Relaxed crystal structures

Ta2Se5 (R-3m), relaxed in r2SCAN+rVV10:
{"group": "R-3m", "cell": {"a": 3.396, "c": 46.962}, "sites": [["Ta", "6c", 0, 0, 0.4301], ["Se", "3a", 0, 0, 0], ["Se", "6c", 0, 0, 0.2004], ["Se", "6c", 0, 0, 0.2723]]}

TaSe3 (P21/m), no spin, relaxed in r2SCAN+rVV10:
{"group": "P2_1/m", "cell": {"a": 12.204, "b": 3.51, "c": 9.896, "beta": 124.44}, "sites": [["Ta", "2e", 0.1712, 0.25, 0.2192], ["Ta", "2e", 0.3072, 0.75, 0.9326], ["Se", "2e", 0.101, 0.75, 0.982], ["Se", "2e", 0.1132, 0.75, 0.3707], ["Se", "2e", 0.3448, 0.75, 0.4229], ["Se", "2e", 0.3681, 0.25, 0.1661], ["Se", "2e", 0.1367, 0.25, 0.7162], ["Se", "2e", 0.4148, 0.25, 0.8401]]}

Ta2Se5 (P21/m), relaxed in r2SCAN+rVV10:
{"group": "P2_1/m", "cell": {"a": 12.072, "b": 3.482, "c": 30.767, "beta": 95.58}, "sites": [["Ta", "2e", 0.8895, 0.25, 0.1928], ["Ta", "2e", 0.7197, 0.75, 0.0753], ["Ta", "2e", 0.1388, 0.75, 0.1163], ["Ta", "2e", 0.4711, 0.25, 0.1526], ["Ta", "2e", 0.0985, 0.25, 0.3951], ["Ta", "2e", 0.3502, 0.75, 0.3949], ["Ta", "2e", 0.5977, 0.25, 0.3952], ["Ta", "2e", 0.8489, 0.75, 0.3957], ["Se", "2e", 0.9135, 0.75, 0.1293], ["Se", "2e", 0.6961, 0.25, 0.1389], ["Se", "2e", 0.7707, 0.75, 0.2334], ["Se", "2e", 0.8384, 0.25, 0.0347], ["Se", "2e", 0.987, 0.75, 0.2461], ["Se", "2e", 0.624, 0.25, 0.021], ["Se", "2e", 0.1092, 0.25, 0.1793], ["Se", "2e", 0.5013, 0.75, 0.0898], ["Se", "2e", 0.0536, 0.25, 0.0582], ["Se", "2e", 0.5552, 0.75, 0.2111], ["Se", "2e", 0.2842, 0.25, 0.0913], ["Se", "2e", 0.3257, 0.75, 0.177], ["Se", "2e", 0.9181, 0.25, 0.3413], ["Se", "2e", 0.1702, 0.75, 0.3412], ["Se", "2e", 0.4194, 0.25, 0.3402], ["Se", "2e", 0.6691, 0.75, 0.3414], ["Se", "2e", 0.9466, 0.25, 0.4496], ["Se", "2e", 0.1964, 0.75, 0.4487], ["Se", "2e", 0.4458, 0.25, 0.4493], ["Se", "2e", 0.6954, 0.75, 0.4491]]}

Ta2Se5 (P21/m), relaxed in r2SCAN+rVV10:
{"group": "P2_1/m", "cell": {"a": 24.14, "b": 3.497, "c": 10.601, "beta": 135.35}, "sites": [["Ta", "2e", 0.9751, 0.25, 0.7754], ["Ta", "2e", 0.2118, 0.75, 0.1427], ["Ta", "2e", 0.3527, 0.25, 0.0801], ["Ta", "2e", 0.4557, 0.75, 0.028], ["Se", "2e", 0.0671, 0.75, 0.0414], ["Se", "2e", 0.8581, 0.75, 0.5868], ["Se", "2e", 0.9605, 0.75, 0.5707], ["Se", "2e", 0.1169, 0.25, 0.8808], ["Se", "2e", 0.2336, 0.25, 0.3623], ["Se", "2e", 0.3272, 0.25, 0.2896], ["Se", "2e", 0.2403, 0.75, 0.9219], ["Se", "2e", 0.4593, 0.75, 0.2917], ["Se", "2e", 0.338, 0.25, 0.8256], ["Se", "2e", 0.5646, 0.25, 0.2451]]}

Ta2Se5 (C2/m), relaxed in r2SCAN+rVV10:
{"group": "C2/m", "cell": {"a": 46.4, "b": 3.436, "c": 11.419, "beta": 135}, "sites": [["Ta", "4i", 0.8242, 0, 0.5088], ["Ta", "4i", 0.8076, 0.5, 1.1106], ["Ta", "4i", 0.9772, 0, 0.3242], ["Ta", "4i", 0.9281, 0.5, -0.0069], ["Se", "4i", 0.7252, 0.5, 0.8342], ["Se", "4i", 0.7659, 0.5, 0.3945], ["Se", "4i", 0.8554, 0.5, 0.4465], ["Se", "4i", 0.8653, 0, 0.2452], ["Se", "4i", 0.8018, 0, 0.9191], ["Se", "4i", 0.844, 0.5, 0.7305], ["Se", "4i", 0.9019, 0, 0.0747], ["Se", "4i", 0.9096, 0, 0.7748], ["Se", "4i", 1.0398, 0.5, 0.5427], ["Se", "4i", -0.0104, 0, 0.1444]]}

Ta2Se5 (P21/m), relaxed in r2SCAN+rVV10:
{"group": "P2_1/m", "cell": {"a": 48.285, "b": 3.497, "c": 10.518, "beta": 135.26}, "sites": [["Ta", "2e", 0.1272, 0.25, 0.8678], ["Ta", "2e", 0.1529, 0.75, 0.3209], ["Ta", "2e", 0.2456, 0.75, 0.2344], ["Ta", "2e", 0.035, 0.25, 0.9556], ["Ta", "2e", 0.3157, 0.25, 0.1699], ["Ta", "2e", 0.3679, 0.75, 0.1214], ["Ta", "2e", 0.4137, 0.25, 0.0707], ["Ta", "2e", 0.4678, 0.75, 0.0257], ["Se", "2e", 0.1736, 0.75, 0.1349], ["Se", "2e", 0.1067, 0.25, 0.0534], ["Se", "2e", 0.0686, 0.75, 0.6774], ["Se", "2e", 0.2113, 0.25, 0.5101], ["Se", "2e", 0.1192, 0.75, 0.66], ["Se", "2e", 0.1607, 0.25, 0.5287], ["Se", "2e", 0.1979, 0.25, 0.9712], ["Se", "2e", 0.083, 0.75, 0.2204], ["Se", "2e", 0.2566, 0.25, 0.4554], ["Se", "2e", 0.0225, 0.75, 0.7313], ["Se", "2e", 0.3032, 0.25, 0.3816], ["Se", "2e", 0.979, 0.75, 0.826], ["Se", "2e", 0.2596, 0.75, 0.0101], ["Se", "2e", 0.3689, 0.75, 0.3837], ["Se", "2e", 0.3094, 0.25, 0.9162], ["Se", "2e", 0.4222, 0.25, 0.34], ["Se", "2e", 0.3593, 0.75, 0.8506], ["Se", "2e", 0.4722, 0.75, 0.2758], ["Se", "2e", 0.414, 0.25, 0.8142], ["Se", "2e", 0.5245, 0.25, 0.2047]]}

Ta2Se5 (Pmmn), relaxed in r2SCAN+rVV10:
{"group": "Pmmn", "origin": 2, "cell": {"a": 15.404, "b": 3.513, "c": 6.191}, "sites": [["Ta", "4f", 0.1091, 0.25, 0.9864], ["Se", "4f", 0.9603, 0.25, 0.757], ["Se", "4f", 0.8428, 0.25, 0.2816], ["Se", "2a", 0.25, 0.25, 0.1852]]}

Ta2Se5 (P21/m), no spin, relaxed in r2SCAN+rVV10:
{"group": "P2_1/m", "cell": {"a": 12.135, "b": 3.499, "c": 30.273, "beta": 95.22}, "sites": [["Ta", "2e", 0.8859, 0.25, 0.195], ["Ta", "2e", 0.7181, 0.75, 0.0762], ["Ta", "2e", 0.1366, 0.75, 0.1178], ["Ta", "2e", 0.4681, 0.25, 0.1543], ["Ta", "2e", 0.1164, 0.25, 0.395], ["Ta", "2e", 0.3656, 0.75, 0.3936], ["Ta", "2e", 0.5838, 0.25, 0.3955], ["Ta", "2e", 0.8286, 0.75, 0.3957], ["Se", "2e", 0.9108, 0.75, 0.1308], ["Se", "2e", 0.6936, 0.25, 0.1405], ["Se", "2e", 0.766, 0.75, 0.2358], ["Se", "2e", 0.837, 0.25, 0.0352], ["Se", "2e", 0.981, 0.75, 0.2494], ["Se", "2e", 0.6243, 0.25, 0.0211], ["Se", "2e", 0.1057, 0.25, 0.1816], ["Se", "2e", 0.4996, 0.75, 0.0909], ["Se", "2e", 0.052, 0.25, 0.059], ["Se", "2e", 0.5513, 0.75, 0.2136], ["Se", "2e", 0.2815, 0.25, 0.0925], ["Se", "2e", 0.3233, 0.75, 0.1793], ["Se", "2e", 0.919, 0.25, 0.3467], ["Se", "2e", 0.1756, 0.75, 0.34], ["Se", "2e", 0.4177, 0.25, 0.336], ["Se", "2e", 0.6626, 0.75, 0.3409], ["Se", "2e", 0.2856, 0.25, 0.4482], ["Se", "2e", 0.5303, 0.75, 0.4522], ["Se", "2e", 0.7721, 0.25, 0.451], ["Se", "2e", 0.0273, 0.75, 0.4446]]}

Ta2Se5 (P21/m), no spin, relaxed in r2SCAN+rVV10:
{"group": "P2_1/m", "cell": {"a": 12.065, "b": 3.482, "c": 30.679, "beta": 95.46}, "sites": [["Ta", "2e", 0.8886, 0.25, 0.1933], ["Ta", "2e", 0.7193, 0.75, 0.0755], ["Ta", "2e", 0.1383, 0.75, 0.1166], ["Ta", "2e", 0.4704, 0.25, 0.1531], ["Ta", "2e", 0.1074, 0.25, 0.3955], ["Ta", "2e", 0.3511, 0.75, 0.3953], ["Ta", "2e", 0.5906, 0.25, 0.3954], ["Ta", "2e", 0.8499, 0.75, 0.3962], ["Se", "2e", 0.9129, 0.75, 0.1296], ["Se", "2e", 0.6955, 0.25, 0.1393], ["Se", "2e", 0.7699, 0.75, 0.2341], ["Se", "2e", 0.8383, 0.25, 0.0348], ["Se", "2e", 0.986, 0.75, 0.2467], ["Se", "2e", 0.6237, 0.25, 0.0211], ["Se", "2e", 0.1084, 0.25, 0.1798], ["Se", "2e", 0.5008, 0.75, 0.0901], ["Se", "2e", 0.0534, 0.25, 0.0583], ["Se", "2e", 0.5541, 0.75, 0.2117], ["Se", "2e", 0.2838, 0.25, 0.0916], ["Se", "2e", 0.3247, 0.75, 0.1775], ["Se", "2e", 0.9221, 0.25, 0.3425], ["Se", "2e", 0.1717, 0.75, 0.3406], ["Se", "2e", 0.4181, 0.25, 0.3398], ["Se", "2e", 0.6706, 0.75, 0.3425], ["Se", "2e", 0.9498, 0.25, 0.4492], ["Se", "2e", 0.1977, 0.75, 0.45], ["Se", "2e", 0.4443, 0.25, 0.4502], ["Se", "2e", 0.6957, 0.75, 0.4485]]}

Ta2Se5 (Pm), relaxed in r2SCAN+rVV10:
{"group": "Pm", "cell": {"a": 12.059, "b": 3.483, "c": 16.067, "beta": 95.11}, "sites": [["Ta", "1a", 0.0836, 0, 0.112], ["Ta", "1b", 0.9168, 0.5, 0.8877], ["Ta", "1b", 0.3345, 0.5, 0.9648], ["Ta", "1a", 0.6658, 0, 0.035], ["Ta", "1a", 0.2926, 0, 0.4996], ["Ta", "1b", 0.5403, 0.5, 0.4982], ["Ta", "1a", 0.7906, 0, 0.498], ["Ta", "1b", 0.0411, 0.5, 0.5002], ["Se", "1b", 0.1092, 0.5, 0.9905], ["Se", "1a", 0.8912, 0, 0.0093], ["Se", "1b", 0.9636, 0.5, 0.1896], ["Se", "1a", 0.0367, 0, 0.8098], ["Se", "1b", 0.1805, 0.5, 0.2138], ["Se", "1a", 0.8199, 0, 0.7862], ["Se", "1a", 0.3036, 0, 0.0856], ["Se", "1b", 0.6968, 0.5, 0.9142], ["Se", "1a", 0.2516, 0, 0.8526], ["Se", "1b", 0.7487, 0.5, 0.1471], ["Se", "1a", 0.4804, 0, 0.918], ["Se", "1b", 0.5199, 0.5, 0.0818], ["Se", "1a", 0.1122, 0, 0.3972], ["Se", "1b", 0.3627, 0.5, 0.3953], ["Se", "1a", 0.6123, 0, 0.3943], ["Se", "1b", 0.8627, 0.5, 0.3952], ["Se", "1a", 0.1383, 0, 0.6031], ["Se", "1b", 0.3879, 0.5, 0.6037], ["Se", "1a", 0.6363, 0, 0.601], ["Se", "1b", 0.8863, 0.5, 0.6022]]}

Ta2Se5 (C2/m), relaxed in r2SCAN+rVV10:
{"group": "C2/m", "cell": {"a": 13.139, "b": 3.486, "c": 26.459, "beta": 89.76}, "sites": [["Ta", "4i", 0.1601, 0, 0.2959], ["Ta", "4i", 0.1838, 0, 0.0659], ["Ta", "4i", 0.1975, 0, 0.5734], ["Ta", "4i", 0.3306, 0, 0.8165], ["Se", "4i", 0.0398, 0, 0.2147], ["Se", "4i", 0.1649, 0, 0.399], ["Se", "4i", 0.1956, 0, 0.8891], ["Se", "4i", 0.2034, 0, 0.6755], ["Se", "4i", 0.2922, 0, 0.2209], ["Se", "4i", 0.3535, 0, 0.0057], ["Se", "4i", 0.3532, 0, 0.4965], ["Se", "4i", 0.4516, 0, 0.4053], ["Se", "4i", 0.4461, 0, 0.8966], ["Se", "4i", 0.4875, 0, 0.6852]]}
